Relaxed structures from a DFT study of the aqueous cleavage of the Si-N bond of Si(SiH3)(NH2)2-NHSiH3 (a cluster model of silicon-rich nitride) by acid hydrolysis with H3O⁺; 3 further explicit waters

They can include metastable forms and fragments. Learned potentials proposed many of the starting structures.

The reactants' complex (20 H, 3 N, 4 O and 3 Si atoms, charge +1, singlet), relaxed in B3LYP-D4 in a continuum of water:
30
pbc="F F F"
N -0.187 0.843 -1.266
Si 0.886 0.7 0.082
N -0.218 -0.123 1.302
Si 1.605 2.706 1.067
N 2.158 -0.359 -0.319
Si 3.852 -0.312 0.068
O -0.644 -2.801 0.456
O -1.516 -1.576 -1.831
O -3.88 -0.76 -0.681
O -2.759 1.032 1.063
H 0.248 1.157 -2.136
H -1.035 1.394 -1.115
H -1.176 0.314 1.321
H 0.151 -0.103 2.26
H 0.396 3.537 1.303
H 2.513 3.417 0.133
H 2.296 2.475 2.361
H 1.867 -1.182 -0.856
H 4.239 -1.418 0.981
H 4.672 -0.42 -1.164
H 4.113 0.985 0.735
H 0.191 -3.276 0.327
H -0.356 -1.135 1.055
H -0.928 -2.526 -0.448
H -1.415 -1.859 -2.752
H -0.989 -0.736 -1.735
H -4.46 -0.353 -1.343
H -3.096 -1.083 -1.187
H -3.225 0.408 0.45
H -3.302 1.055 1.865

The products' complex (20 H, 3 N, 4 O and 3 Si atoms, charge +1, singlet), relaxed in B3LYP-D4 in a continuum of water:
30
pbc="F F F"
N -0.271 1.765 -2.456
Si -0.561 1.186 -0.537
N -0.719 0.616 1.348
Si -2.694 2.196 -0.557
N -0.29 -2.581 0.515
Si 0.333 -3.913 -0.422
O 3.069 0.643 0.648
O 0.765 2.094 -0.049
O -0.342 -0.349 -1.082
O 1.604 -0.998 2.281
H -0.955 1.326 -3.082
H -0.327 2.776 -2.62
H -1.529 0.006 1.505
H -0.839 1.421 1.971
H -3.449 1.961 0.702
H -3.497 1.665 -1.693
H -2.559 3.666 -0.752
H -1.222 -2.721 0.913
H 0.531 -5.169 0.351
H -0.623 -4.188 -1.521
H 1.642 -3.49 -0.975
H -0.365 -1.143 -0.466
H 0.33 -2.24 1.259
H 0.108 0.098 1.7
H 2.311 1.221 0.411
H 1.12 2.758 -0.658
H 0.651 1.464 -2.792
H 1.829 -0.854 3.212
H 3.712 1.229 1.076
H 2.241 -0.444 1.767

An intermediate (20 H, 3 N, 4 O and 3 Si atoms, charge +1, singlet), relaxed in B3LYP-D4 in a continuum of water:
30
pbc="F F F"
N -0.626 -1.173 0.694
Si 1.006 -0.15 0.095
N 2.614 0.839 -0.614
Si 2.403 -1.352 1.572
N 0.301 1.363 0.622
Si -0.73 1.706 1.992
O -1.315 -2.098 -2.388
O 0.797 -0.663 -1.463
O -2.915 -0.354 -1.026
O -1.608 1.984 -1.552
H -0.522 -2.158 0.423
H -0.788 -1.194 1.706
H 2.346 1.517 -1.337
H 3.141 1.36 0.095
H 3.383 -2.172 0.806
H 1.644 -2.261 2.472
H 3.181 -0.404 2.417
H 0.898 2.171 0.434
H -0.343 0.899 3.179
H -2.145 1.388 1.681
H -0.596 3.148 2.299
H -2.032 -1.567 -1.963
H 3.276 0.198 -1.065
H -1.408 -2.99 -2.021
H -1.504 -0.858 0.247
H -0.892 1.812 -0.9
H 0.036 -1.234 -1.738
H -3.878 -0.263 -0.976
H -1.167 1.968 -2.415
H -2.56 0.536 -1.276

An intermediate (20 H, 3 N, 4 O and 3 Si atoms, charge +1, singlet), relaxed in B3LYP-D4 in a continuum of water:
30
pbc="F F F"
N 0.066 -0.692 -2.797
Si 0.276 -0.358 -0.822
N -0.486 -1.895 -0.502
Si 2.622 -0.198 -0.995
N -0.679 1.08 -0.97
Si -0.999 2.322 0.193
O 2.293 1.073 2.428
O -3.08 -1.416 0.501
O -1.531 -0.815 2.663
O 0.387 -0.09 1.073
H 0.573 -1.526 -3.112
H 0.412 0.086 -3.369
H -0.555 -2.577 -1.255
H -0.204 -2.376 0.351
H 3.091 1.181 -0.689
H 3.301 -1.123 -0.046
H 3.092 -0.534 -2.368
H -1.042 1.3 -1.897
H -1.69 3.415 -0.537
H 0.24 2.875 0.799
H -1.881 1.883 1.304
H 3.114 0.56 2.503
H 1.141 0.354 1.569
H -2.229 -1 1.982
H -3.452 -0.619 0.093
H -2.221 -1.573 0.022
H 2.564 1.921 2.04
H -1.865 -0.063 3.177
H -0.343 -0.362 1.728
H -0.915 -0.832 -3.067

An intermediate (20 H, 3 N, 4 O and 3 Si atoms, charge +1, singlet), relaxed in B3LYP-D4 in a continuum of water:
30
pbc="F F F"
N -1.215 1.231 0.717
Si 0.338 0.409 0.719
N -0.486 -0.689 2.358
Si 2.043 1.1 2.196
N 0.522 -1.166 -0.09
Si 1.986 -1.498 -1.007
O -1.428 -1.185 -1.982
O 0.948 1.193 -0.733
O -3.236 -0.252 -0.47
O -0.465 0.942 -3.013
H -2.561 0.334 -0.007
H -0.699 -1.262 -1.259
H -1.339 -1.188 2.082
H 0.153 -1.396 2.735
H 2.879 2.196 1.632
H 1.48 1.588 3.488
H 2.957 -0.03 2.529
H 0.261 -1.979 0.47
H 3.181 -0.837 -0.427
H 2.187 -2.969 -0.959
H 1.847 -1.089 -2.423
H -1.11 -0.371 -2.531
H -0.749 -0.089 3.146
H -3.862 0.353 -0.899
H -1.23 2.095 0.175
H -2.261 -0.86 -1.457
H 1.264 2.101 -0.624
H -1.661 1.408 1.618
H 0.137 0.802 -3.761
H 0.121 1.107 -2.222

An intermediate (20 H, 3 N, 4 O and 3 Si atoms, charge +1, singlet), relaxed in B3LYP-D4 in a continuum of water:
30
pbc="F F F"
N -0.938 1.557 -0.551
Si 0.269 0.425 0.562
N 1.588 0.783 -0.516
Si -0.124 1.771 2.461
N 1.493 -0.838 1.601
Si 0.635 -1.953 2.731
O 1.267 -0.984 -2.728
O -0.66 -0.923 0.315
O -1.159 0.171 -3.177
O -2.809 -0.986 -1.345
H -1.899 1.569 -0.192
H 2.22 -0.304 2.093
H 1.553 1.65 -1.052
H 1.465 -0.401 -1.949
H 0.138 3.196 2.117
H 0.754 1.405 3.606
H -1.539 1.675 2.914
H 2.004 -1.397 0.904
H -0.535 -1.238 3.276
H 1.576 -2.284 3.825
H 0.259 -3.166 1.984
H 1.975 -0.805 -3.366
H 2.542 0.641 -0.187
H -0.272 -0.272 -3.16
H -0.638 2.537 -0.6
H -1.473 -0.915 -0.251
H -1.32 0.429 -4.097
H -1.003 1.218 -1.528
H -2.325 -0.657 -2.141
H -3.045 -1.904 -1.549

An intermediate (20 H, 3 N, 4 O and 3 Si atoms, charge +1, singlet), relaxed in B3LYP-D4 in a continuum of water:
30
pbc="F F F"
N 0.217 1.893 -0.795
Si 0.568 0.367 0.237
N 2.442 0.37 -0.505
Si 1.395 0.865 2.388
N -1.396 0.555 0.881
Si -1.916 -0.953 1.723
O -1.599 -1.432 -2.21
O 0.242 -1.053 -0.394
O -1.858 1.242 -2.554
O 1.691 -3.183 0.232
H -0.134 2.674 -0.225
H -1.992 0.689 0.053
H 2.429 0.21 -1.519
H 2.966 -0.418 -0.11
H 2.16 2.141 2.327
H 2.323 -0.21 2.826
H 0.309 1.01 3.391
H -1.558 1.388 1.461
H -2.453 -1.881 0.714
H -2.965 -0.578 2.699
H -0.746 -1.506 2.434
H -2.363 -1.84 -1.776
H 3.01 1.211 -0.345
H -1.834 0.249 -2.513
H 1.021 2.264 -1.314
H -0.906 -1.329 -1.484
H -1.717 1.467 -3.486
H -0.536 1.695 -1.51
H 2.048 -3.525 -0.6
H 1.153 -2.382 -0.03
